Relaxed structures: I41/a BaWO4(001) on Pnma BiCuS2(001)

3 cells of BaWO4(001) on 4 of BiCuS2(001), with [110] along [010]; the film is strained by +3.9% and −1.9% in the plane and −1.1% along its normal. The learned potential PET-MAD placed the film on the substrate, for up to three pairs of terminations. DFT then relaxed up to 6 Å on each side of the interface, with the rest of the substrate held and the rest of the film rigid, and the same atoms of each slab alone.

The interface (18 Ba, 32 Bi, 32 Cu, 72 O, 64 S and 18 W atoms), relaxed in r2SCAN+rVV10:
236
Lattice="-7.7835 0 0 -3.8918 -12.3573 0 0 0 60.48" pbc="T T F"
S -8.757 -7.023 7.043
S -4.865 -7.023 7.043
S -4.865 -0.845 7.043
S -0.973 -0.845 7.043
Cu -8.754 -11.099 7.737
Cu -4.863 -11.099 7.737
Cu -8.754 -4.92 7.737
Cu -4.863 -4.92 7.737
S -10.7 -10.114 8.218
S -6.808 -10.114 8.218
S -6.808 -3.935 8.218
S -2.916 -3.935 8.218
Bi -6.811 -7.592 8.741
Bi -2.92 -7.592 8.741
Bi -6.811 -1.414 8.741
Bi -2.92 -1.414 8.741
Bi -8.76 -10.888 10.719
Bi -4.868 -10.888 10.719
Bi -8.76 -4.71 10.719
Bi -4.868 -4.71 10.719
S -8.757 -8.375 11.195
S -4.865 -8.375 11.195
S -4.865 -2.196 11.195
S -0.973 -2.196 11.195
Cu -6.811 -7.7 12.256
Cu -2.919 -7.7 12.256
Cu -6.811 -1.521 12.256
Cu -2.919 -1.521 12.256
S -10.702 -11.603 12.371
S -6.811 -11.603 12.371
S -6.811 -5.424 12.371
S -2.919 -5.424 12.371
S -6.811 -8.514 14.388
S -2.919 -8.514 14.388
S -6.811 -2.335 14.388
S -2.919 -2.335 14.388
Cu -10.702 -10.789 14.503
Cu -6.811 -10.789 14.503
Cu -6.811 -4.611 14.503
Cu -2.919 -4.611 14.503
S -8.756 -11.503 15.553
S -4.865 -11.503 15.553
S -8.756 -5.324 15.553
S -4.865 -5.324 15.553
Bi -8.756 -7.837 16.086
Bi -4.865 -7.837 16.086
Bi -4.865 -1.659 16.086
Bi -0.973 -1.659 16.086
Bi -10.702 -10.699 17.865
Bi -6.811 -10.699 17.865
Bi -6.811 -4.52 17.865
Bi -2.919 -4.52 17.865
S -6.811 -7.033 18.398
S -2.919 -7.033 18.398
S -6.811 -0.854 18.398
S -2.919 -0.854 18.398
Cu -8.756 -7.747 19.448
Cu -4.865 -7.747 19.448
Cu -4.865 -1.568 19.448
Cu -0.973 -1.568 19.448
S -8.756 -10.022 19.563
S -4.865 -10.022 19.563
S -8.756 -3.844 19.563
S -4.865 -3.844 19.563
S -8.756 -6.933 21.58
S -4.865 -6.933 21.58
S -4.865 -0.754 21.58
S -0.973 -0.754 21.58
Cu -8.756 -10.836 21.695
Cu -4.865 -10.836 21.695
Cu -8.756 -4.657 21.695
Cu -4.865 -4.657 21.695
S -10.702 -10.122 22.745
S -6.811 -10.122 22.745
S -6.811 -3.944 22.745
S -2.919 -3.944 22.745
Bi -6.811 -7.609 23.278
Bi -2.919 -7.609 23.278
Bi -6.811 -1.431 23.278
Bi -2.919 -1.431 23.278
Bi -8.756 -10.927 25.057
Bi -4.865 -10.927 25.057
Bi -8.756 -4.748 25.057
Bi -4.865 -4.748 25.057
S -8.756 -8.414 25.59
S -4.865 -8.414 25.59
S -4.865 -2.235 25.59
S -0.973 -2.235 25.59
Cu -6.811 -7.7 26.64
Cu -2.919 -7.7 26.64
Cu -6.811 -1.521 26.64
Cu -2.919 -1.521 26.64
S -10.702 -11.603 26.755
S -6.811 -11.603 26.755
S -6.811 -5.424 26.755
S -2.919 -5.424 26.755
S -6.811 -8.514 28.772
S -2.919 -8.514 28.772
S -6.811 -2.335 28.772
S -2.919 -2.335 28.772
Cu -10.702 -10.789 28.887
Cu -6.811 -10.789 28.887
Cu -6.811 -4.611 28.887
Cu -2.919 -4.611 28.887
S -8.753 -11.502 29.931
S -4.872 -11.497 29.917
S -4.873 -5.31 29.948
S -8.758 -5.298 29.977
Bi -8.764 -7.815 30.413
Bi -0.983 -1.666 30.381
Bi -4.867 -7.798 30.504
Bi -4.881 -1.644 30.514
Bi -10.726 -10.67 32.214
Bi -6.789 -10.66 32.257
Bi -6.817 -4.546 32.396
Bi -2.961 -4.512 32.357
S -6.629 -0.808 32.806
S -2.88 -0.809 32.811
S -2.902 -7.038 32.926
S -6.611 -7.033 33.102
Cu -0.843 -1.645 33.243
Cu -8.643 -7.885 33.341
S -8.806 -10.064 33.905
Cu -4.677 -8.048 33.924
S -8.805 -3.735 33.934
Cu -4.736 -1.521 33.894
S -4.856 -10.317 33.98
S -4.886 -3.762 34.036
O -4.386 -0.723 35.822
O -4.313 -8.251 36.057
O -2.908 -5.516 36.085
O -7.182 -1.287 36.093
O -7.063 -9.084 36.179
O -7.881 -5.142 36.297
Ba -1.817 -0.842 36.911
Ba -9.573 -9.029 37.001
Ba -5.424 -5.036 36.99
W -5.717 -0.923 37.006
W -5.597 -8.898 37.128
W -1.612 -5.111 37.198
O -5.122 -10.5 37.815
O -9.837 -11.73 37.883
O -2.019 -3.483 37.898
O -5.261 -2.345 37.999
O -5.902 -7.539 38.248
O -9.307 -6.531 38.307
O -7.924 -9.697 39.079
O -3.308 -8.52 39.117
O -7.156 -4.349 39.095
O -7.935 -1.438 39.075
O -3.222 -0.213 39.072
O -4.044 -5.521 39.16
W -7.529 -11.134 40.065
Ba -3.647 -11.146 40.057
W -3.635 -7.019 40.062
W -7.53 -2.889 40.056
Ba -3.62 -2.909 40.084
Ba -7.534 -6.997 40.181
O -8.91 -11.522 41.11
O -6.141 -10.745 41.103
O -5.018 -7.403 41.11
O -2.249 -6.626 41.103
O -1.126 -3.284 41.11
O -6.141 -2.507 41.103
O -3.075 -9.466 42.178
O -8.088 -8.686 42.181
O -6.967 -5.347 42.178
O -4.197 -4.567 42.181
O -3.075 -1.228 42.178
O -0.305 -0.448 42.181
W -9.474 -9.077 43.223
Ba -5.582 -9.076 43.192
W -5.583 -4.958 43.223
Ba -1.69 -4.957 43.192
Ba -5.582 -0.838 43.192
W -1.691 -0.839 43.223
O -5.986 -11.743 44.193
O -9.079 -10.528 44.198
O -9.878 -7.624 44.193
O -5.188 -6.409 44.198
O -5.986 -3.505 44.193
O -1.296 -2.29 44.198
O -4.037 -9.684 45.302
O -7.133 -8.47 45.299
O -7.928 -5.565 45.302
O -3.241 -4.351 45.299
O -4.037 -1.446 45.302
O -7.133 -0.231 45.299
Ba -7.527 -11.136 46.306
W -3.635 -11.136 46.273
W -7.527 -7.017 46.273
Ba -3.636 -7.017 46.306
Ba -7.527 -2.898 46.306
W -3.635 -2.898 46.273
O -5.018 -11.522 47.322
O -10.033 -10.745 47.315
O -8.91 -7.403 47.322
O -6.141 -6.626 47.315
O -5.018 -3.284 47.322
O -2.249 -2.507 47.315
O -6.967 -9.466 48.39
O -4.197 -8.686 48.393
O -3.075 -5.347 48.39
O -8.088 -4.567 48.393
O -6.967 -1.228 48.39
O -4.197 -0.448 48.393
Ba -9.474 -9.078 49.409
W -5.582 -9.078 49.433
Ba -5.582 -4.959 49.409
W -1.691 -4.959 49.433
W -5.582 -0.84 49.433
Ba -1.69 -0.84 49.409
O -9.877 -11.734 50.384
O -5.197 -10.545 50.386
O -5.985 -7.615 50.384
O -9.088 -6.426 50.386
O -2.093 -3.496 50.384
O -5.197 -2.306 50.386
O -7.867 -9.623 51.517
O -3.323 -8.54 51.498
O -3.975 -5.504 51.517
O -7.215 -4.42 51.498
O -7.867 -1.385 51.517
O -3.323 -0.301 51.498
W -7.538 -11.146 52.432
W -3.646 -7.027 52.432
W -7.538 -2.908 52.432
Ba -3.645 -11.138 52.501
Ba -7.537 -7.019 52.501
Ba -3.645 -2.9 52.501
O -8.953 -11.426 53.449
O -6.12 -10.877 53.448
O -5.061 -7.307 53.449
O -2.228 -6.757 53.448
O -1.17 -3.188 53.449
O -6.12 -2.638 53.448

The strained slab of I41/a BaWO4(001) alone (18 Ba, 72 O and 18 W atoms), relaxed in r2SCAN+rVV10:
108
Lattice="-7.7835 0 0 -3.8918 -12.3573 0 0 0 30.72" pbc="T T F"
O -6.983 -9.359 6.675
O -4.167 -8.813 6.674
O -3.09 -5.243 6.674
O -8.058 -4.695 6.674
O -6.982 -1.123 6.674
O -4.166 -0.576 6.675
Ba -9.466 -9.077 7.615
Ba -5.574 -4.958 7.616
Ba -1.682 -0.84 7.615
W -5.575 -9.082 7.702
W -1.683 -4.963 7.701
W -5.575 -0.844 7.701
O -9.789 -11.679 8.621
O -5.255 -10.598 8.633
O -5.896 -7.559 8.623
O -9.146 -6.479 8.633
O -2.006 -3.441 8.621
O -5.255 -2.36 8.634
O -7.907 -9.671 9.715
O -3.24 -8.485 9.716
O -4.014 -5.552 9.715
O -7.132 -4.365 9.716
O -7.907 -1.433 9.715
O -3.24 -0.246 9.716
W -7.513 -11.136 10.673
Ba -3.621 -11.137 10.711
Ba -7.513 -7.018 10.711
W -3.622 -7.016 10.673
W -7.513 -2.897 10.673
Ba -3.621 -2.898 10.711
O -8.896 -11.522 11.721
O -6.127 -10.745 11.714
O -5.004 -7.403 11.721
O -2.235 -6.626 11.714
O -1.112 -3.284 11.721
O -6.127 -2.507 11.714
O -3.061 -9.466 12.789
O -8.074 -8.685 12.791
O -6.952 -5.347 12.789
O -4.183 -4.566 12.791
O -3.061 -1.228 12.789
O -0.291 -0.447 12.791
W -9.46 -9.076 13.834
Ba -5.568 -9.076 13.803
W -5.568 -4.957 13.834
Ba -1.676 -4.957 13.803
Ba -5.568 -0.838 13.803
W -1.677 -0.838 13.834
O -5.972 -11.743 14.804
O -9.065 -10.528 14.809
O -9.864 -7.623 14.804
O -5.174 -6.409 14.809
O -5.972 -3.504 14.804
O -1.282 -2.29 14.809
O -4.023 -9.684 15.913
O -7.119 -8.469 15.909
O -7.914 -5.564 15.913
O -3.227 -4.35 15.909
O -4.023 -1.445 15.913
O -7.119 -0.231 15.909
Ba -7.513 -11.136 16.916
W -3.621 -11.136 16.884
W -7.513 -7.017 16.884
Ba -3.621 -7.017 16.916
Ba -7.513 -2.898 16.916
W -3.621 -2.898 16.884
O -5.004 -11.522 17.933
O -10.019 -10.745 17.926
O -8.896 -7.403 17.933
O -6.127 -6.626 17.926
O -5.004 -3.284 17.933
O -2.235 -2.507 17.926
O -6.952 -9.466 19
O -4.183 -8.685 19.003
O -3.061 -5.347 19
O -8.074 -4.566 19.003
O -6.952 -1.228 19
O -4.183 -0.447 19.003
Ba -9.46 -9.077 20.02
W -5.568 -9.078 20.043
Ba -5.568 -4.958 20.02
W -1.677 -4.959 20.043
W -5.568 -0.84 20.043
Ba -1.676 -0.839 20.02
O -9.863 -11.733 20.994
O -5.182 -10.544 20.997
O -5.971 -7.614 20.994
O -9.074 -6.425 20.997
O -2.079 -3.495 20.994
O -5.182 -2.306 20.997
O -7.853 -9.623 22.128
O -3.309 -8.539 22.109
O -3.961 -5.504 22.128
O -7.2 -4.42 22.109
O -7.853 -1.385 22.128
O -3.309 -0.301 22.109
W -7.524 -11.146 23.043
W -3.632 -7.026 23.043
W -7.524 -2.907 23.043
Ba -3.631 -11.137 23.111
Ba -7.523 -7.018 23.111
Ba -3.631 -2.899 23.111
O -8.939 -11.425 24.06
O -6.105 -10.876 24.058
O -5.047 -7.306 24.06
O -2.214 -6.757 24.058
O -1.156 -3.187 24.06
O -6.105 -2.638 24.058
